Relaxed structures: I41/a SrAu2O4(110) on P6322 BaAl2O4(10-10)

2 cells of SrAu2O4(110) on 2 of BaAl2O4(10-10), with [1-10] along [0001]; the film is strained by +1.6% and +1.5% in the plane and −1.5% along its normal. The learned potential PET-MAD placed the film on the substrate, for up to three pairs of terminations. DFT then relaxed up to 6 Å on each side of the interface, with the rest of the substrate held and the rest of the film rigid, and the same atoms of each slab alone.

The interface (40 Al, 36 Au, 20 Ba, 152 O and 18 Sr atoms), relaxed in r2SCAN+rVV10:
266
Lattice="0 8.8667 0 -10.3668 0 0 0 0 53.76" pbc="T T F"
O -9.338 4.288 6.545
O -4.155 4.288 6.545
O -6.214 0.147 6.55
O -1.03 0.147 6.55
Ba -7.774 2.218 6.661
Ba -2.591 2.218 6.661
Ba -7.773 6.656 6.782
Ba -2.59 6.656 6.782
O -5.184 6.649 7.81
O 0 6.649 7.81
Al -10.23 4.872 7.899
Al -5.046 4.872 7.899
Al -5.319 8.427 7.903
Al -0.135 8.427 7.903
O -8.812 0.036 8.102
O -3.629 0.036 8.102
O -6.737 4.395 8.098
O -1.553 4.395 8.098
O -9.353 4.578 9.418
O -4.17 4.578 9.418
O -6.198 8.718 9.419
O -1.014 8.718 9.419
Al -7.83 0.462 9.497
Al -2.647 0.462 9.497
O -7.772 2.217 9.47
O -2.589 2.217 9.47
Al -7.718 3.971 9.495
Al -2.535 3.971 9.495
Ba -5.183 6.651 10.95
Ba 0 6.651 10.95
O -8.584 0.033 11.012
O -3.4 0.033 11.012
Ba -5.183 2.219 10.998
Ba 0 2.219 10.998
O -6.969 4.4 11.012
O -1.786 4.4 11.012
Al -7.775 4.911 12.481
Al -2.592 4.911 12.481
O -7.775 6.65 12.481
O -2.592 6.65 12.481
Al -7.775 8.389 12.481
Al -2.592 8.389 12.481
O -6.095 0 12.563
O -0.911 0 12.563
O -9.455 4.433 12.563
O -4.272 4.433 12.563
O -8.687 0 13.895
O -3.503 0 13.895
O -6.864 4.433 13.895
O -1.68 4.433 13.895
Al -5.183 0.477 13.977
Al 0 0.477 13.977
O -5.183 2.217 13.977
O 0 2.217 13.977
Al -5.183 3.956 13.977
Al 0 3.956 13.977
O -5.952 0 15.473
O -0.769 0 15.473
Ba -7.775 2.217 15.473
Ba -2.592 2.217 15.473
O -9.598 4.433 15.473
O -4.415 4.433 15.473
Ba -7.775 6.65 15.473
Ba -2.592 6.65 15.473
Al -5.183 4.911 16.97
Al 0 4.911 16.97
O -5.183 6.65 16.97
O 0 6.65 16.97
Al -5.183 8.389 16.97
Al 0 8.389 16.97
O -8.687 0 17.052
O -3.503 0 17.052
O -6.864 4.433 17.052
O -1.68 4.433 17.052
O -6.095 0 18.384
O -0.911 0 18.384
O -9.455 4.433 18.384
O -4.272 4.433 18.384
Al -7.775 0.477 18.466
Al -2.592 0.477 18.466
O -7.775 2.217 18.466
O -2.592 2.217 18.466
Al -7.775 3.956 18.466
Al -2.592 3.956 18.466
O -8.544 0 19.962
O -3.361 0 19.962
Ba -5.183 2.217 19.962
Ba 0 2.217 19.962
O -7.006 4.433 19.962
O -1.823 4.433 19.962
Ba -5.183 6.65 19.962
Ba 0 6.65 19.962
O -6.095 0 21.541
O -0.911 0 21.541
O -9.455 4.433 21.541
O -4.272 4.433 21.541
Al -7.775 4.911 21.459
Al -2.592 4.911 21.459
O -7.775 6.65 21.459
O -2.592 6.65 21.459
Al -7.775 8.389 21.459
Al -2.592 8.389 21.459
O -3.454 0.116 22.841
O -8.639 0.036 22.888
Al -0.048 3.951 22.925
O -6.878 4.407 22.856
O -1.729 4.388 22.879
Al -10.339 0.453 22.957
Al -5.168 0.464 22.984
O -0.02 2.202 23.043
Al -5.181 3.981 22.98
O -5.224 2.221 23.158
Ba -7.545 6.652 24.332
O -9.661 4.567 24.36
O -4.498 4.749 24.386
O -5.644 8.502 24.448
O -0.685 8.635 24.411
Ba -2.632 2.147 24.464
Ba -7.879 2.462 24.585
Ba -2.631 6.704 24.551
Al -10.291 8.337 25.938
O -6.86 4.709 25.977
Al -10.188 4.849 25.978
Al -5.126 4.89 26.043
O -9.575 6.651 26.062
Al -5.039 8.27 26.09
O -3.479 0.201 26.31
O -9.03 0.595 26.281
O -1.559 4.869 26.329
O -4.701 6.555 26.441
O -4.215 3.444 26.696
O -1.707 2.296 27.037
O -9.251 3.848 27.062
O -6.493 8.538 27.076
O -1.157 7.963 27.153
Al -2.588 3.816 27.301
O -7.077 2.403 27.417
Al -7.803 0.746 27.483
Al -2.223 0.632 27.615
Al -7.543 4.261 27.551
Au -5.112 2.011 28.008
Au -9.978 6.539 28.066
O -5.927 4.704 28.475
O -8.22 5.689 28.614
O -3.434 1.363 28.76
Sr -5.924 7.091 28.935
Sr -0.236 2.966 28.994
O -2.919 4.562 28.995
O -1.138 0.755 29.147
O -8.541 0.635 29.171
O -5.833 0.934 29.516
O -0.301 5.597 29.698
Au -4.736 4.045 29.976
Au -2.142 6.242 29.993
Au -7.38 1.989 30.175
Au -10.159 8.632 30.171
O -3.922 7.028 30.471
O -8.984 2.944 30.819
O -6.394 3.543 30.951
O -1.384 7.776 31.011
Sr -3.265 0.767 31.07
Sr -8.526 5.348 31.205
O -6.463 6.862 31.425
O -1.208 2.478 31.479
O -3.793 3.302 31.607
O -9.03 7.764 31.637
Au -2.057 4.13 32.196
Au -4.686 6.289 32.197
Au -7.255 8.551 32.191
Au -9.831 1.937 32.308
O -5.465 0.454 32.72
O -0.301 4.941 32.765
O -8.039 1.343 33.032
O -2.908 5.78 32.973
Sr -5.911 2.958 33.333
Sr -0.768 7.402 33.371
O -2.866 0.169 33.61
O -8.05 4.603 33.61
O -0.289 1.043 33.878
O -5.473 5.476 33.878
Au -2.067 1.861 34.378
Au -9.844 4.079 34.377
Au -7.25 6.294 34.378
Au -4.661 8.512 34.377
O -3.844 2.677 34.878
O -9.027 7.111 34.878
O -1.266 3.55 35.147
O -6.449 7.984 35.147
Sr -8.546 0.753 35.455
Sr -3.363 5.187 35.455
O -6.447 2.392 35.758
O -1.264 6.825 35.758
O -9.031 3.263 36.029
O -3.847 7.696 36.029
Au -4.659 1.861 36.529
Au -7.252 4.077 36.531
Au -9.843 6.294 36.529
Au -2.069 8.511 36.531
O -0.289 0.462 37.026
O -5.472 4.895 37.026
O -2.874 1.329 37.302
O -8.057 5.762 37.302
Sr -0.769 2.968 37.604
Sr -5.953 7.402 37.604
O -8.05 0.169 37.912
O -2.866 4.603 37.912
O -5.473 1.043 38.181
O -0.289 5.476 38.181
Au -7.25 1.861 38.681
Au -4.661 4.079 38.679
Au -2.067 6.294 38.681
Au -9.844 8.512 38.679
O -9.027 2.677 39.181
O -3.844 7.111 39.181
O -6.449 3.55 39.449
O -1.266 7.984 39.449
Sr -3.363 0.753 39.757
Sr -8.546 5.187 39.757
O -1.264 2.392 40.061
O -6.447 6.825 40.061
O -3.847 3.263 40.332
O -9.031 7.696 40.332
Au -9.843 1.861 40.831
Au -2.069 4.077 40.833
Au -4.659 6.294 40.831
Au -7.252 8.511 40.833
O -5.472 0.462 41.328
O -0.289 4.895 41.328
O -8.057 1.329 41.604
O -2.874 5.762 41.604
Sr -5.973 2.943 41.955
Sr -0.79 7.377 41.955
O -2.886 0.139 42.203
O -8.069 4.572 42.203
O -0.308 1.017 42.433
O -5.491 5.45 42.433
Au -2.08 1.83 42.94
Au -7.264 6.264 42.94
Au -9.851 4.045 42.987
Au -4.668 8.478 42.987
O -3.858 2.633 43.429
O -9.042 7.066 43.429
O -1.279 3.514 43.715
O -6.462 7.947 43.715
Sr -8.609 0.7 44.096
Sr -3.425 5.133 44.096
O -6.427 2.331 44.422
O -1.243 6.764 44.422
O -9.067 3.202 44.64
O -3.884 7.635 44.64
Au -4.586 1.896 45.148
Au -7.242 4.033 45.108
Au -9.77 6.33 45.148
Au -2.059 8.466 45.108
O -0.32 0.453 45.401
O -5.503 4.886 45.401
O -2.797 1.327 45.787
O -7.981 5.761 45.787
Sr -0.819 2.718 46.038
Sr -6.002 7.151 46.038
O -3.022 4.285 46.453
O -8.206 8.718 46.453
O -5.175 1.171 46.902
O -10.358 5.604 46.902
Au -7.056 1.114 47.208
Au -1.873 5.547 47.208

The strained slab of I41/a SrAu2O4(110) alone (36 Au, 72 O and 18 Sr atoms), relaxed in r2SCAN+rVV10:
126
Lattice="0 8.8667 0 -10.3668 0 0 0 0 32" pbc="T T F"
O -7.719 6.668 5.822
Au -4.565 2.377 6.516
O -5.413 4.22 6.591
Au -9.273 6.097 6.679
O -0.373 0.656 6.916
O -2.912 1.451 6.952
Sr -6.059 7.514 7.303
Sr -0.936 2.952 7.373
O -8.056 0.222 7.692
O -2.898 4.623 7.716
O -5.528 1.081 7.775
O -0.333 5.442 7.868
Au -7.283 1.935 8.336
Au -2.078 6.337 8.322
Au -9.885 8.607 8.348
Au -4.695 4.161 8.471
O -3.86 7.15 8.823
O -9.047 2.724 8.867
O -1.278 8.01 9.102
O -6.497 3.602 9.164
Sr -3.325 0.765 9.395
Sr -8.553 5.16 9.553
O -6.451 6.832 9.696
O -1.288 2.454 9.794
O -9.028 7.675 9.96
O -3.882 3.402 10.166
Au -9.851 1.881 10.516
Au -4.661 6.33 10.5
Au -7.268 8.503 10.491
Au -2.075 4.151 10.569
O -5.479 0.455 10.995
O -0.28 4.932 11.026
O -8.069 1.315 11.262
O -2.869 5.849 11.293
Sr -5.957 2.959 11.608
Sr -0.76 7.433 11.575
O -2.862 0.176 11.888
O -8.045 4.61 11.888
O -0.285 1.05 12.156
O -5.468 5.483 12.156
Au -2.062 1.868 12.656
Au -9.84 4.086 12.655
Au -7.246 6.301 12.656
Au -4.656 8.519 12.655
O -3.839 2.684 13.156
O -9.023 7.118 13.156
O -1.262 3.557 13.425
O -6.445 7.991 13.425
Sr -8.542 0.761 13.733
Sr -3.358 5.194 13.733
O -6.443 2.399 14.037
O -1.259 6.832 14.037
O -9.026 3.27 14.308
O -3.843 7.704 14.308
Au -4.655 1.868 14.807
Au -7.248 4.085 14.809
Au -9.838 6.302 14.807
Au -2.064 8.518 14.809
O -0.284 0.469 15.304
O -5.468 4.902 15.304
O -2.869 1.336 15.58
O -8.053 5.77 15.58
Sr -0.765 2.975 15.882
Sr -5.948 7.409 15.882
O -8.045 0.176 16.191
O -2.862 4.61 16.191
O -5.468 1.05 16.459
O -0.285 5.483 16.459
Au -7.246 1.868 16.959
Au -4.656 4.086 16.957
Au -2.062 6.301 16.959
Au -9.84 8.519 16.957
O -9.023 2.684 17.459
O -3.839 7.118 17.459
O -6.445 3.557 17.727
O -1.262 7.991 17.727
Sr -3.358 0.761 18.035
Sr -8.542 5.194 18.035
O -1.259 2.399 18.339
O -6.443 6.832 18.339
O -3.843 3.27 18.61
O -9.026 7.704 18.61
Au -9.838 1.868 19.11
Au -2.064 4.085 19.111
Au -4.655 6.302 19.11
Au -7.248 8.518 19.111
O -5.468 0.469 19.606
O -0.284 4.902 19.606
O -8.053 1.336 19.882
O -2.869 5.77 19.882
Sr -5.969 2.95 20.233
Sr -0.785 7.384 20.233
O -2.881 0.146 20.481
O -8.065 4.579 20.481
O -0.303 1.024 20.711
O -5.487 5.458 20.711
Au -2.076 1.838 21.218
Au -7.259 6.271 21.218
Au -9.847 4.052 21.265
Au -4.663 8.485 21.265
O -3.854 2.64 21.707
O -9.037 7.073 21.707
O -1.274 3.521 21.993
O -6.458 7.954 21.993
Sr -8.604 0.707 22.374
Sr -3.421 5.14 22.374
O -6.422 2.338 22.7
O -1.239 6.771 22.7
O -9.063 3.209 22.918
O -3.879 7.643 22.918
Au -4.582 1.904 23.427
Au -7.238 4.04 23.386
Au -9.765 6.337 23.427
Au -2.054 8.473 23.386
O -0.315 0.46 23.679
O -5.498 4.893 23.679
O -2.793 1.335 24.066
O -7.976 5.768 24.066
Sr -0.814 2.725 24.316
Sr -5.998 7.158 24.316
O -3.018 4.292 24.731
O -8.201 8.725 24.731
O -5.17 1.178 25.18
O -10.353 5.611 25.18
Au -7.052 1.121 25.486
Au -1.869 5.554 25.486

The interface (40 Al, 36 Au, 20 Ba, 152 O and 18 Sr atoms), relaxed in r2SCAN+rVV10:
266
Lattice="0 8.8667 0 -10.3668 0 0 0 0 56" pbc="T T F"
O -10.357 6.65 7.337
O -5.173 6.65 7.337
O -8.708 0.217 7.486
O -3.524 0.217 7.486
O -6.838 4.227 7.488
O -1.655 4.227 7.488
Al -5.369 5.011 7.649
Al -0.186 5.011 7.649
Al -10.171 8.29 7.652
Al -4.988 8.29 7.652
O -6.104 0.03 8.781
O -0.921 0.03 8.781
O -9.441 4.395 8.78
O -4.258 4.395 8.78
Al -7.775 0.54 8.907
Al -2.591 0.54 8.907
Al -7.769 3.892 8.908
Al -2.585 3.892 8.908
O -7.768 2.216 9.383
O -2.584 2.216 9.383
O -7.006 4.617 10.341
O -1.822 4.617 10.341
O -8.542 8.683 10.339
O -3.358 8.683 10.339
Ba -10.364 2.218 10.4
Ba -5.18 2.218 10.4
Ba -5.184 6.651 10.613
Ba -0.001 6.651 10.613
Al -7.768 4.919 11.887
Al -2.584 4.919 11.887
Al -7.782 8.382 11.888
Al -2.598 8.382 11.888
O -6.101 0 11.972
O -0.918 0 11.972
O -9.448 4.433 11.972
O -4.265 4.433 11.972
O -7.774 6.651 12.04
O -2.59 6.651 12.04
O -8.687 0 13.301
O -3.503 0 13.301
O -6.864 4.433 13.301
O -1.68 4.433 13.301
Al -5.183 0.477 13.384
Al 0 0.477 13.384
O -5.183 2.217 13.384
O 0 2.217 13.384
Al -5.183 3.956 13.384
Al 0 3.956 13.384
O -5.952 0 14.88
O -0.769 0 14.88
Ba -7.775 2.217 14.88
Ba -2.592 2.217 14.88
O -9.598 4.433 14.88
O -4.415 4.433 14.88
Ba -7.775 6.65 14.88
Ba -2.592 6.65 14.88
Al -5.183 4.911 16.376
Al 0 4.911 16.376
O -5.183 6.65 16.376
O 0 6.65 16.376
Al -5.183 8.389 16.376
Al 0 8.389 16.376
O -8.687 0 16.459
O -3.503 0 16.459
O -6.864 4.433 16.459
O -1.68 4.433 16.459
O -6.095 0 17.791
O -0.911 0 17.791
O -9.455 4.433 17.791
O -4.272 4.433 17.791
Al -7.775 0.477 17.873
Al -2.592 0.477 17.873
O -7.775 2.217 17.873
O -2.592 2.217 17.873
Al -7.775 3.956 17.873
Al -2.592 3.956 17.873
O -8.544 0 19.369
O -3.361 0 19.369
Ba -5.183 2.217 19.369
Ba 0 2.217 19.369
O -7.006 4.433 19.369
O -1.823 4.433 19.369
Ba -5.183 6.65 19.369
Ba 0 6.65 19.369
O -6.095 0 20.948
O -0.911 0 20.948
O -9.455 4.433 20.948
O -4.272 4.433 20.948
Al -7.775 4.911 20.865
Al -2.592 4.911 20.865
O -7.775 6.65 20.865
O -2.592 6.65 20.865
Al -7.775 8.389 20.865
Al -2.592 8.389 20.865
O -8.687 0 22.279
O -3.503 0 22.279
O -6.864 4.433 22.279
O -1.68 4.433 22.279
Al -5.183 0.477 22.362
Al 0 0.477 22.362
O -5.183 2.217 22.362
O 0 2.217 22.362
Al -5.183 3.956 22.362
Al 0 3.956 22.362
Ba -2.585 2.206 23.723
O -9.552 4.425 23.833
O -4.394 4.551 23.786
Ba -7.683 6.677 23.814
Ba -2.593 6.706 23.815
O -0.799 8.822 23.833
Ba -7.785 2.341 23.86
O -5.823 8.784 23.961
O -8.732 0.328 25.324
Al -10.199 5.031 25.34
O -9.876 6.742 25.287
Al -10.309 8.425 25.315
O -6.785 4.551 25.379
Al -5.07 4.9 25.357
O -1.581 4.944 25.391
Al -5.098 8.368 25.541
O -4.822 6.636 25.605
O -3.595 0.333 25.694
O -1.712 2.357 26.18
O -4.11 4.027 26.547
Al -2.351 3.925 26.567
Al -7.788 0.56 26.746
O -0.954 8.667 26.739
Al -2.369 0.853 26.829
O -7.583 2.305 26.821
O -9.352 4.439 26.775
Al -7.613 4.126 26.88
O -6.167 8.729 27.006
O -1.828 4.625 28.076
O -8.613 8.665 28.12
Ba -10.017 2.116 28.225
Ba -0.181 6.661 28.248
O -6.768 4.738 28.277
O -2.892 1.258 28.431
Ba -5.362 2.328 28.357
Ba -4.343 6.174 28.42
Au -6.898 8.201 29.109
Au -2.012 3.702 29.805
O -2.351 6.955 29.891
O -7.704 2.399 29.955
O -5.174 7.918 30.033
O -0.028 3.566 30.218
Sr -8.052 4.79 30.465
Sr -3.046 0.345 30.622
O -10.146 6.572 30.824
O -7.667 7.533 30.808
O -5.037 2.167 30.927
Au -9.416 8.326 31.446
O -2.512 2.872 31.501
Au -1.603 6.103 31.523
Au -6.864 1.642 31.565
Au -4.248 3.87 31.638
O -0.8 0.229 32.044
O -6.016 4.733 32.017
O -8.638 1.097 32.276
O -3.433 5.603 32.269
Sr -5.533 7.22 32.555
Sr -0.271 2.74 32.651
O -8.586 4.361 32.924
O -3.439 8.751 33.032
O -6.015 0.801 33.22
O -0.809 5.245 33.191
Au -4.228 1.6 33.733
Au -6.803 3.842 33.683
Au -9.39 6.045 33.677
Au -1.603 8.252 33.699
O -2.444 2.415 34.223
O -7.598 6.845 34.169
O -5.001 3.326 34.424
O -10.174 7.732 34.431
Sr -2.888 4.938 34.749
Sr -8.085 0.479 34.759
O -10.171 2.11 35.057
O -4.988 6.543 35.057
O -7.595 2.983 35.325
O -2.411 7.416 35.325
Au -1.599 1.585 35.823
Au -9.372 3.801 35.825
Au -6.782 6.019 35.823
Au -4.189 8.234 35.825
O -5.965 0.184 36.325
O -0.782 4.617 36.325
O -3.388 1.057 36.593
O -8.571 5.49 36.593
Sr -5.484 2.694 36.902
Sr -0.301 7.127 36.902
O -3.385 4.332 37.205
O -8.569 8.765 37.205
O -0.785 0.77 37.476
O -5.969 5.203 37.476
Au -9.374 1.584 37.977
Au -1.597 3.801 37.976
Au -4.19 6.018 37.977
Au -6.781 8.235 37.976
O -7.594 2.402 38.472
O -2.41 6.835 38.472
O -10.179 3.269 38.749
O -4.995 7.703 38.749
Sr -2.891 0.475 39.051
Sr -8.075 4.908 39.051
O -4.988 2.11 39.359
O -10.171 6.543 39.359
O -2.411 2.983 39.627
O -7.595 7.416 39.627
Au -6.782 1.585 40.126
Au -4.189 3.801 40.127
Au -1.599 6.019 40.126
Au -9.372 8.234 40.127
O -0.782 0.184 40.627
O -5.965 4.617 40.627
O -8.571 1.057 40.896
O -3.388 5.49 40.896
Sr -0.301 2.694 41.204
Sr -5.484 7.127 41.204
O -8.569 4.332 41.507
O -3.385 8.765 41.507
O -5.969 0.77 41.778
O -0.785 5.203 41.778
Au -4.19 1.584 42.28
Au -6.781 3.801 42.278
Au -9.374 6.018 42.28
Au -1.597 8.235 42.278
O -2.41 2.402 42.775
O -7.594 6.835 42.775
O -4.995 3.269 43.051
O -10.179 7.703 43.051
Sr -8.095 0.45 43.401
Sr -2.912 4.883 43.401
O -10.191 2.079 43.65
O -5.008 6.512 43.65
O -7.613 2.957 43.88
O -2.43 7.391 43.88
Au -1.606 1.551 44.433
Au -9.385 3.771 44.386
Au -6.79 5.985 44.433
Au -4.202 8.204 44.386
O -5.98 0.139 44.875
O -0.796 4.573 44.875
O -3.401 1.021 45.162
O -8.584 5.454 45.162
Sr -5.547 2.64 45.543
Sr -0.363 7.073 45.543
O -3.365 4.271 45.868
O -8.548 8.704 45.868
O -0.822 0.709 46.087
O -6.005 5.142 46.087
Au -9.364 1.539 46.555
Au -1.524 3.837 46.595
Au -4.18 5.973 46.555
Au -6.708 8.27 46.595
O -7.625 2.393 46.848
O -2.441 6.826 46.848
O -10.102 3.268 47.234
O -4.919 7.701 47.234
Sr -2.94 0.225 47.484
Sr -8.124 4.658 47.484
O -5.144 1.792 47.9
O -10.327 6.225 47.9
O -2.113 3.111 48.349
O -7.296 7.545 48.349
Au -3.995 3.054 48.654
Au -9.178 7.487 48.654
